Crystal record: CsKSe (P4/nmm)

CsKSe was derived from CsKS (P4/nmm; itself a constructed crystal) by replacing S by Se.

HSE06: hybrid DFT (VASP), gave the structure
r2SCAN: meta-GGA DFT (VASP), relaxed for itself
PET-OMAD-S+D3(BJ): machine-learned potential, relaxed for itself
r2SCAN+D3(BJ): meta-GGA DFT (GPAW), at the HSE06 geometry

Computing times, on virtual CPUs of a shared Intel Xeon server
Method | k-points | One run
HSE06 (VASP) | 5×5×3 | not given
r2SCAN (VASP) | 5×5×3 | not given
r2SCAN+D3(BJ) (GPAW) | 5×5×3 | 1.8 min on 2 CPUs
MVS (VASP) | 5×5×3 | not given
DSH (VASP) | 3×3×2 | not given
PET-OMAD-S+D3(BJ) | n/a | under 1 s on 1 CPU
One run is the wall time to compute the 6-atom cell from scratch, at fixed geometry with those k-points, plus any analysis of its bands, orbitals and charges, which differs between methods. One run of DSH (VASP) leaves out the run for its permittivity.

Tetragonal, P4/nmm (No. 129, origin choice 1), with a = 5.307 Å, c = 8.617 Å
Se 2c (0, 1/2, 0.225)
K 2a (0, 0, 0)
Cs 2c (1/2, 0, 0.362)

Property | Method and value
Band gap (eV) | HSE06 gives 2.89, r2SCAN gives 2.56, r2SCAN+D3(BJ) gives 2.53
Formation energy (eV/atom) | HSE06 gives −1.182, r2SCAN gives −1.298, PET-OMAD-S+D3(BJ) gives −1.165
Volume per atom (Å³) | HSE06 gives 40.45, r2SCAN gives 40.06, PET-OMAD-S+D3(BJ) gives 35.62
Bulk modulus (GPa) | PET-OMAD-S+D3(BJ) gives 18
Harmonic-mean electron mass (m_e) | r2SCAN gives 0.294
Harmonic-mean hole mass (m_e) | r2SCAN gives 1.74
Shear modulus (GPa) | PET-OMAD-S+D3(BJ) gives 9

In HSE06 the gap is direct; the valence edge is mainly Se p; the conduction edge is mainly Se s, Cs s and K s. The hybrid DSH in the program VASP disagrees on the band gap, giving 3.94 eV. Local-orbital LDA in the program PySCF disagrees on the band gap, giving 1.70 eV.

At 0 K, PBEsol in the program Quantum ESPRESSO finds no imaginary vibration at the zone centre.